Relaxed structures: amorphous Co69P24Mo7

A learned potential made each cell by melting and quenching, and DFT then relaxed it at 0 K.

A cell of the glass, with its volume free (Co68Mo7P24), relaxed in r2SCAN:
99
Lattice="10.3658 0 0 0 10.3658 0 0 0 10.3658" pbc="T T T"
Mo 9.203 3.487 0.033
Co 10.082 7.775 0.046
Co 3.869 2.506 0.223
P 5.337 8.196 0.279
P 0.439 0.7 0.375
Co 8.317 1.019 0.391
Co 4.947 4.814 0.822
P 9.53 5.799 0.762
Co 6.356 2.734 0.942
Co 3.588 7.136 1
Mo 1.739 8.958 0.996
Co 2.577 4.51 1.237
Co 6.837 9.414 1.158
Co 4.226 9.761 1.374
Co 2.296 1.264 1.6
Mo 7.33 5.136 1.629
Co 9.541 9.536 1.7
Co 1.097 6.392 1.775
P 5.854 0.82 1.861
Co 10.158 1.915 2.042
P 8.169 2.851 2.185
P 4.426 3.013 2.24
P 1.243 3.435 2.532
Mo 5.924 7.024 2.453
Co 9.7 4.512 2.645
P 3.646 5.813 2.649
Co 8.938 7.02 2.559
Co 8.104 0.628 2.946
P 7.721 8.761 2.934
P 0.519 8.16 3.038
P 2.671 10.078 3.11
Co 5.449 4.549 3.309
Co 2.689 7.884 3.305
Co 4.099 1.283 3.472
Co 6.421 2.217 3.543
Co 5.902 9.752 3.657
Co 1.608 1.67 3.933
Co 3.055 3.772 3.851
Co 8.905 2.694 4.215
Co 7.682 5.347 4.223
P 10.01 0.817 4.273
Co 9.326 9.144 4.291
Co 10.328 6.331 4.433
Co 0.746 3.903 4.658
Co 4.086 6.103 4.685
Co 7.285 7.702 4.761
P 5.103 7.957 4.829
Co 1.314 9.658 4.85
Co 3.767 9.607 5.072
P 5.413 0.872 5.223
P 2.188 5.295 5.344
Co 7.86 0.677 5.432
Co 4.705 2.914 5.428
P 5.848 4.89 5.394
P 9.211 4.47 5.512
Co 2.179 7.469 5.672
Co 2.845 1.319 5.831
Co 7.208 3.231 5.785
Co 0.141 2.154 6.195
Co 0.008 7.976 6.152
P 8.231 8.944 6.318
Co 6.062 9.418 6.29
Co 8.617 6.408 6.42
Co 5.81 6.667 6.58
Co 2.409 3.502 6.683
Co 0.599 5.359 6.901
Co 10.081 10.25 6.855
P 8.363 1.888 7.138
Co 4.005 8.059 7.079
Co 2.065 9.471 7.082
Co 6.019 1.536 7.201
Co 3.255 5.871 7.268
Co 5.099 4.314 7.415
Co 9.037 3.903 7.648
Co 4.202 10.33 7.607
Co 1.722 1.32 7.881
Co 3.929 2.218 8.069
Co 7.774 0.095 8.241
P 7.268 6.551 8.184
Co 8.882 8.222 8.237
P 0.791 3.506 8.281
Mo 1.046 7.418 8.302
Co 6.109 8.584 8.563
Co 9.876 1.625 8.762
Co 9.274 5.922 8.849
Co 7.424 2.432 9.023
Co 0.698 9.679 9.03
Co 3.132 4.215 9.121
Mo 5.036 6.266 9.169
P 5.44 3.378 9.335
Co 3.386 8.6 9.296
Co 7.089 4.78 9.527
Co 2.988 0.516 9.716
Mo 5.63 0.699 9.706
P 2.642 6.341 9.651
Co 0.87 5.145 9.798
P 8.417 9.268 10.049
Co 1.382 2.687 10.268
Co 7.498 7.19 10.348

A cell of the glass, with its volume free (Co70Mo7P24), relaxed in r2SCAN:
101
Lattice="10.4093 0 0 0 10.4093 0 0 0 10.4093" pbc="T T T"
Co 7.406 1.701 0.04
Co 4.456 6.704 0.005
Co 0.477 7.082 0.077
Co 8.483 8.058 0.108
Co 3.813 4.048 0.232
P 6.215 8.101 0.231
P 2.221 10.039 0.325
Co 4.422 9.401 0.483
Co 0.588 4.733 0.613
P 5.342 1.322 0.746
P 1.782 2.915 0.924
Co 6.891 6.17 0.886
P 2.583 6.095 1.036
Co 6.845 9.978 1.014
Co 6.175 3.632 1.08
Mo 8.621 3.58 1.302
Co 0.964 1.015 1.392
Co 9.172 6.127 1.596
Co 2.498 8.207 1.583
Co 9.031 0.818 1.738
Co 10.26 8.618 1.89
Co 3.405 0.312 2.16
Co 4.856 5.243 2.245
Co 4.396 2.692 2.309
Co 2.533 4.369 2.349
Co 7.958 8.072 2.413
Co 6.728 1.651 2.482
Co 0.834 6.318 2.587
Co 5.406 7.683 2.569
Co 0.269 3.383 2.79
Co 7.093 6.008 3.121
P 7.507 10.101 3.082
Co 2.325 2.036 3.173
P 3.462 8.963 3.413
P 8.717 4.597 3.474
Co 1.431 10.036 3.479
P 0.068 1.304 3.582
Co 6.363 3.76 3.606
Mo 3.127 6.53 3.663
Co 5.408 10.063 3.714
Co 8.59 2.456 3.757
P 0.367 8.144 4.009
Co 9.37 9.904 4.147
Co 9.196 6.632 4.168
P 5.241 1.796 4.251
P 1.577 4.469 4.31
Co 5.32 5.985 4.559
Mo 3.76 3.622 4.807
Mo 7.159 8.285 4.914
Co 7.151 0.963 4.973
Co 4.546 8.197 5.12
Mo 3.407 0.499 5.185
Co 1.232 2.415 5.152
Co 0.97 6.297 5.19
Co 9.848 4.057 5.261
Co 2.117 8.376 5.259
Co 7.523 5.464 5.471
Co 9.442 1.577 5.885
Co 7.577 3.158 5.905
Co 0.993 0.03 5.982
Co 3.36 6.036 6.101
Co 9.824 8.284 6.097
P 5.572 4.482 6.208
P 8.332 10.013 6.234
Mo 5.683 9.904 6.536
Co 5.28 2.039 6.654
Co 1.511 4.42 6.752
Co 5.65 7.092 6.799
Co 9.651 5.788 6.876
P 7.953 7.094 6.921
Co 2.653 2.19 7.001
Co 3.183 9.04 7.194
Co 1.454 6.916 7.435
P 0.515 1.823 7.53
Co 9.608 3.504 7.697
Mo 7.584 1.497 7.789
P 0.946 8.934 7.759
P 3.842 0.577 7.852
Co 7.223 4.598 7.856
Co 9.717 10.31 7.872
Co 4.778 5.18 8.134
P 3.674 7.025 8.113
Co 7.492 9.187 8.212
P 3.488 3.534 8.416
Co 9.562 7.662 8.503
Co 1.78 0.377 8.627
P 0.432 5.265 8.711
Co 5.092 8.582 8.725
Co 6.959 6.887 8.868
Co 5.625 0.515 9.044
Co 5.542 2.924 9.126
Co 1.495 3.151 9.136
P 8.245 3.315 9.339
Co 2.476 5.566 9.275
Co 2.403 8.291 9.435
Co 8.851 5.448 9.649
Co 9.883 1.675 9.744
P 6.051 4.974 9.798
P 8.489 10.292 9.861
Co 0.139 9.513 10.112
Co 3.322 1.553 10.349

A cell of the glass, with its volume free (Co68Mo7P24), relaxed in r2SCAN:
99
Lattice="10.3611 0 0 0 10.3611 0 0 0 10.3611" pbc="T T T"
P 4.628 7.07 0.201
Co 8.562 8.541 0.443
Co 8.657 6.032 0.471
Co 7.509 1.205 0.57
Co 3.433 1.391 0.644
Mo 1.773 3.661 0.643
Co 1.863 9.628 0.626
Mo 4.741 3.666 0.743
Co 2.893 6.088 1.059
Co 9.765 0.037 1.361
P 5.741 9.9 1.379
Co 9.337 3.612 1.567
Co 0.303 7.551 1.706
Co 1.114 1.462 1.886
Co 7.152 4.69 1.93
P 0.481 5.356 1.94
Co 7.01 7.27 1.931
Co 4.546 8.184 2.023
Co 5.409 1.49 2.185
Co 5.167 5.806 2.178
P 2.394 8.098 2.216
P 7.413 2.507 2.338
Co 7.575 10.003 2.54
P 8.886 8.314 2.634
Mo 3.306 0.033 2.683
Co 3.193 2.577 2.696
P 3.391 4.724 2.703
Co 8.865 5.973 2.975
Co 0.832 9.573 3.135
Co 0.626 3.384 3.22
Co 9.456 1.382 3.402
Co 5.424 3.598 3.418
Co 1.926 6.293 3.352
P 5.466 7.391 3.747
Co 5.474 9.76 3.895
Co 8.448 3.727 3.975
Co 6.828 1.481 4.219
Co 1.634 1.561 4.24
Co 6.624 5.515 4.295
Co 3.377 8.194 4.268
Co 10.099 7.657 4.355
Co 7.453 8.139 4.411
Co 4.356 1.568 4.635
Co 2.544 3.937 4.627
Co 0.203 5.213 4.553
P 8.25 10.212 4.672
Co 4.189 5.781 4.761
P 2.257 9.974 4.897
Co 10.3 10.237 5.326
P 2.043 6.166 5.526
Co 8.449 6.288 5.688
Co 4.905 3.664 5.786
Co 5.374 7.895 5.836
Co 8.62 1.833 5.876
Co 0.672 2.951 5.895
P 9.337 4.286 5.999
Co 1.476 8.266 6.007
Co 7.272 4.111 6.224
P 6.429 2.157 6.265
Mo 6.496 10.054 6.315
P 2.959 2.619 6.415
Co 3.764 9.541 6.467
P 9.728 8.068 6.563
Co 1.84 0.802 6.693
Co 3.025 4.729 6.99
Mo 5.675 5.806 7.039
Co 3.407 7.143 7.097
Co 7.474 7.827 7.131
P 10.175 1.282 7.268
Co 4.666 1.556 7.292
Mo 0.398 5.738 7.297
Co 8.798 9.929 7.398
Co 9.181 3.264 7.858
P 2.137 9.012 7.918
Co 7.997 5.422 8.25
Co 7.449 1.585 8.332
Co 1.287 2.921 8.256
P 4.977 9.955 8.273
Mo 5.842 3.687 8.378
Co 5.278 7.737 8.587
Co 9.43 7.48 8.652
Co 3.016 0.483 8.777
Co 0.53 10.253 8.889
Co 3.537 2.988 8.991
P 2.114 4.982 8.958
Co 4.149 5.481 9.091
Co 6.901 9.551 9.079
P 7.367 7.385 9.339
Co 2.667 7.519 9.395
P 8.804 0.056 9.573
P 9.637 4.326 9.666
Co 5.411 1.411 9.79
P 1.516 1.438 10.044
P 0.541 8.213 9.982
Co 9.805 2.087 10.05
Co 6.289 5.686 10.149
Co 0.641 6.015 10.081
Co 7.511 3.479 10.167
Co 4.298 9.401 10.259

A cell of the glass, with its volume free (Co70Mo7P24), relaxed in r2SCAN:
101
Lattice="10.4326 0 0 0 10.4326 0 0 0 10.4326" pbc="T T T"
Co 5.411 8.059 0.032
P 8.022 5.703 0.148
P 2.643 1.45 0.174
Co 6.003 0.191 0.255
P 8.081 0.683 0.375
Mo 10.097 9.652 0.533
Co 1.144 6.737 0.77
Co 0.542 1.696 0.932
Co 7.746 8.979 1.015
Co 2.8 3.36 1.207
Co 0.408 4.335 1.243
Co 3.248 7.839 1.291
Co 6.026 5.924 1.364
P 4.907 3.991 1.493
P 4.607 9.564 1.462
Mo 6.858 2.397 1.642
Co 9.37 6.991 1.554
Co 2.376 10.208 1.582
P 9.276 2.852 2.02
Co 8.196 4.808 2.193
Co 3.273 5.618 2.158
Mo 4.319 1.371 2.251
Co 5.995 8.029 2.38
Co 8.864 0.731 2.453
Co 0.942 8.421 2.489
P 0.531 0.191 2.703
Co 6.502 10.283 2.693
P 1.798 4.082 3.06
Co 0.941 6.079 3.069
Co 1.977 1.841 3.205
Co 8.345 8.59 3.203
Co 6.145 4.355 3.416
P 2.712 7.405 3.486
Co 4.133 9.146 3.533
Co 10.123 4.033 3.611
P 9.323 6.171 3.645
Co 7.131 6.525 3.663
Co 3.844 3.589 3.773
Co 4.784 6.503 3.771
P 6.022 1.625 3.954
Co 8.017 2.731 3.973
Co 2.05 9.978 4.267
Co 9.981 9.563 4.415
Co 7.896 0.394 4.61
Co 10.207 1.494 4.583
Co 3.788 1.469 4.904
Co 2.656 5.446 4.878
Mo 6.303 8.784 4.918
Co 1.121 7.71 5.086
Co 1.562 3.165 5.205
Co 7.972 4.874 5.277
Co 8.789 7.361 5.378
Co 5.877 3.153 5.494
P 4.948 5.162 5.482
P 9.665 3.415 5.601
Co 0.167 5.466 5.561
Co 3.778 7.623 5.644
P 3.953 9.786 5.665
Co 6.293 6.758 6.177
Mo 6.076 0.548 6.253
Co 1.136 0.248 6.362
P 10.16 8.828 6.416
Co 7.895 2.405 6.535
Co 3.751 3.579 6.557
Co 9.009 0.262 6.665
P 2.067 6.454 6.736
Co 10.362 2.132 7.168
P 2.068 2.219 7.161
Co 3.548 0.661 7.337
P 8.188 6.229 7.254
Co 6.66 4.6 7.406
Co 8.012 8.511 7.394
Co 1.344 4.436 7.485
Co 10.329 6.936 7.515
Mo 2.213 8.793 7.518
Co 9.255 4.356 7.606
Co 4.25 6.1 7.571
Mo 5.198 8.762 7.709
Co 5.787 2.464 7.959
Co 7.292 0.268 8.465
Co 10.26 9.433 8.492
P 4.657 4.218 8.565
P 5.185 0.608 8.739
P 7.824 2.891 8.655
Co 1.41 0.758 8.931
Co 1.982 6.461 8.887
Co 6.586 6.551 8.913
Co 2.885 3.01 8.994
Co 9.432 1.24 9.23
Co 0.362 3.166 9.302
P 3.668 7.682 9.279
P 7.154 8.7 9.372
Co 10.194 5.537 9.58
Co 9.086 7.609 9.627
Co 3.621 9.98 9.796
Co 6.342 4.196 9.974
P 1.884 4.665 10.032
Co 1.595 8.652 9.955
Co 4.079 5.63 10.23
Co 4.812 2.299 10.323
Co 8.754 3.609 10.423
